Relaxed crystal structures

Li4NiCr3O8 (C2/m), relaxed in r2SCAN:
{"group": "C2/m", "cell": {"a": 10.112, "b": 5.777, "c": 4.991, "beta": 109.46}, "sites": [["Li", "4e", 0.25, 0.25, 0], ["Li", "4i", 0.2458, 0, 0.4888], ["Ni", "2a", 0, 0, 0], ["Cr", "2b", 0, 0.5, 0], ["Cr", "4h", 0, 0.2479, 0.5], ["O", "4i", 0.1176, 0, 0.7303], ["O", "4i", 0.3856, 0, 0.2586], ["O", "8j", 0.1106, 0.2472, 0.242]]}

NiO(OH) (C2/c), relaxed in r2SCAN:
{"group": "C2/c", "cell": {"a": 9.62, "b": 5.888, "c": 5.014, "beta": 109.32}, "sites": [["Ni", "4e", 0, 0.1138, 0.25], ["Ni", "4e", 0, 0.6305, 0.25], ["O", "8f", 0.105, 0.112, 0.6411], ["O", "8f", 0.1088, 0.6413, 0.6682], ["H", "8f", 0.2191, 0.6422, 0.7453]]}

LiNi3O6 (R3), relaxed in r2SCAN:
{"group": "R3", "cell": {"a": 4.77, "c": 13.03}, "sites": [["Ni", "3a", 0, 0, 0.352], ["Li", "3a", 0, 0, 0.6398], ["Ni", "3a", 0, 0, 0.1583], ["Ni", "3a", 0, 0, 0.8426], ["O", "9b", 0.3069, 0.0202, 0.2479], ["O", "9b", 0.6842, 0.995, 0.7542]]}

NaNiO2 (P2/c), relaxed in r2SCAN:
{"group": "P2/c", "cell": {"a": 5.474, "b": 5.931, "c": 5.065, "beta": 108.25}, "sites": [["Ni", "2e", 0, 0.1217, 0.25], ["Ni", "2e", 0, 0.622, 0.25], ["Na", "2f", 0.5, 0.3798, 0.25], ["Na", "2f", 0.5, 0.8755, 0.25], ["O", "4g", 0.1901, 0.1135, 0.9918], ["O", "4g", 0.1978, 0.6445, 0.9703]]}

Ni3I2O12 (P-3), relaxed in r2SCAN:
{"group": "P-3", "cell": {"a": 4.905, "c": 9.471}, "sites": [["Ni", "1a", 0, 0, 0], ["Ni", "2d", "1/3", "2/3", 0.2312], ["I", "2d", "2/3", "1/3", 0.2378], ["O", "6g", 0.3508, 0.0005, 0.1228], ["O", "6g", 0.62, -0.0096, 0.3418]]}

Ni2O(OH)3 (C2/m), relaxed in r2SCAN:
{"group": "C2/m", "cell": {"a": 9.992, "b": 2.985, "c": 10.478, "beta": 115.05}, "sites": [["Ni", "2a", 0, 0, 0], ["Ni", "4i", 0.0208, 0.5, 0.2521], ["Ni", "2c", 0, 0, 0.5], ["O", "4i", 0.1117, 0.5, 0.111], ["O", "4i", 0.1267, 0, 0.3868], ["O", "4i", 0.1025, 0.5, 0.638], ["O", "4i", 0.097, 0, 0.8803], ["H", "4i", 0.2332, 0, 0.4326], ["H", "4i", 0.2046, 0.5, 0.7058], ["H", "4i", 0.2047, 0, 0.9115]]}

Li2Ni3Te2O12 (R-3), relaxed in r2SCAN:
{"group": "R-3", "cell": {"a": 4.929, "c": 27.138}, "sites": [["Ni", "3a", 0, 0, 0], ["Ni", "6c", 0, 0, 0.7466], ["Te", "6c", 0, 0, 0.4143], ["Li", "6c", 0, 0, 0.152], ["O", "18f", 0.3506, 0.0069, 0.0429], ["O", "18f", 0.6342, 0.0142, 0.12]]}

Li2Ni3I2O12 (R-3), relaxed in r2SCAN:
{"group": "R-3", "cell": {"a": 4.988, "c": 25.761}, "sites": [["Ni", "3a", 0, 0, 0], ["Li", "6c", 0, 0, 0.7286], ["I", "6c", 0, 0, 0.4161], ["Ni", "6c", 0, 0, 0.163], ["O", "18f", 0.3118, 0.9641, 0.044], ["O", "18f", 0.6613, 1.0101, 0.1255]]}

Ni2TeO6 (P312), relaxed in r2SCAN:
{"group": "P312", "cell": {"a": 4.893, "c": 4.407}, "sites": [["Ni", "1a", 0, 0, 0], ["Ni", "1f", "2/3", "1/3", 0.5], ["Te", "1d", "1/3", "2/3", 0.5], ["O", "6l", 0.357, 0.0087, 0.2637]]}

Ni2TeO6 (P312), relaxed in r2SCAN+U:
{"group": "P312", "cell": {"a": 4.899, "c": 4.445}, "sites": [["Ni", "1a", 0, 0, 0], ["Ni", "1f", "2/3", "1/3", 0.5], ["Te", "1d", "1/3", "2/3", 0.5], ["O", "6l", 0.3588, 0.0086, 0.2657]]}

Ni2TeO6 (P42/mnm), relaxed in r2SCAN:
{"group": "P4_2/mnm", "cell": {"a": 4.501, "c": 8.855}, "sites": [["Te", "2a", 0, 0, 0], ["Ni", "4e", 0, 0, 0.3332], ["O", "4f", 0.3069, 0.3069, 0], ["O", "8j", 0.3074, 0.3074, 0.3314]]}

Ni2TeO6 (P-31m), relaxed in r2SCAN:
{"group": "P-31m", "cell": {"a": 4.848, "c": 4.275}, "sites": [["Ni", "2c", "1/3", "2/3", 0], ["Te", "1b", 0, 0, 0.5], ["O", "6k", 0.3375, 0, 0.2468]]}
